Relaxed structures from a DFT study of the aqueous cleavage of the Ga-O bond of Ga(OH)2(H2O)-OIn(OH)2(H2O) (a cluster model of an oxide of In, Ga, Zn or Sn, such as IGZO or ITO) by H2O2 (keeping its O-O bond); 3 further explicit waters

They can include metastable forms and fragments. Learned potentials proposed many of the starting structures.

The reactants' complex (1 Ga, 16 H, 1 In and 12 O atoms, singlet), relaxed in B3LYP-D4 in a continuum of water:
30
pbc="F F F"
O -1.838 0.091 2.791
In 0.133 -0.732 1.99
O 0.05 -2.468 3.066
O 2.014 -1.096 0.756
O -0.923 -0.837 0.118
Ga -1.67 0.682 -0.73
O -0.192 1.469 -1.566
O -3.028 0.254 -1.896
O -2.31 1.633 0.735
O 2.134 2.369 0.597
O 2.177 1.343 -0.418
O 1.019 1.057 2.539
O 0.838 -2.241 -1.434
O 0.868 -0.324 -3.328
H -2.522 -0.593 2.877
H 0.876 -2.962 2.947
H 2.198 -0.211 0.338
H 1.762 -1.667 -0.011
H -0.391 2.331 -1.962
H -2.683 0.06 -2.78
H 0.387 1.605 3.029
H -3.188 2.014 0.585
H -2.16 0.721 2.067
H 1.273 1.418 -0.857
H 0.494 0.388 -2.747
H 1.689 1.887 1.374
H 0.741 -3.137 -1.79
H 1.752 -0.013 -3.575
H 0.915 -1.626 -2.212
H -0.414 -1.413 -0.504

The products' complex (1 Ga, 16 H, 1 In and 12 O atoms, singlet), relaxed in B3LYP-D4 in a continuum of water:
30
pbc="F F F"
O -0.933 -2.834 -1.392
In -0.129 -0.786 -1.957
O 0.754 1.277 -1.788
O -1.658 -0.068 -0.556
O 1.738 -1.444 -1.36
Ga 0.632 1.128 2.003
O -0.345 2.687 1.701
O 1.425 0.959 3.659
O -0.54 -0.32 1.788
O 2.687 -0.118 0.688
O 1.89 1.1 0.587
O -0.832 -0.575 -3.863
O -0.171 -2.926 1.136
O -1.401 2.605 -0.728
H -1.901 -2.893 -1.438
H 0.025 1.921 -1.624
H -1.749 0.918 -0.652
H -1.309 -0.194 0.386
H 0.164 3.486 1.907
H 2.038 1.688 3.836
H 0.766 -3.17 1.184
H -1.171 -0.375 2.522
H -0.687 -2.958 -0.422
H 1.255 1.255 -0.914
H -1.037 2.753 0.195
H -1.299 -1.38 -4.134
H -0.207 -1.97 1.404
H 2.324 -0.667 -0.079
H -2.053 3.301 -0.895
H 1.722 -2.398 -1.19

An intermediate (1 Ga, 16 H, 1 In and 12 O atoms, singlet), relaxed in B3LYP-D4 in a continuum of water:
30
pbc="F F F"
O 2.298 -0.007 1.298
In 0.619 -1.51 0.965
O 1.03 -1.549 -1.075
O -1.166 -2.895 0.627
O -0.81 0.075 1.202
Ga -2.133 0.421 -0.115
O -2.992 -1.222 -0.192
O -3.052 1.899 0.464
O 2.885 0.401 -1.307
O -1.245 0.842 -1.734
O -0.882 -0.352 -2.481
O 0.891 2.368 -1.252
O 1.308 -2.596 2.554
O 0.789 2.263 1.461
H 2.687 0.178 0.398
H 1.092 -2.457 -1.409
H -1.466 -3.322 1.445
H -3.707 2.193 -0.187
H -3.383 -1.409 -1.059
H -1.945 -2.34 0.292
H 2.277 -0.376 -1.402
H 2.28 1.172 -1.391
H 1.905 0.86 1.559
H -0.144 -0.77 -1.94
H 0.856 3.16 -1.809
H 0.832 2.497 0.499
H 0.722 -3.354 2.698
H 0.088 1.823 -1.495
H 0.705 3.092 1.956
H -0.339 0.913 1.431
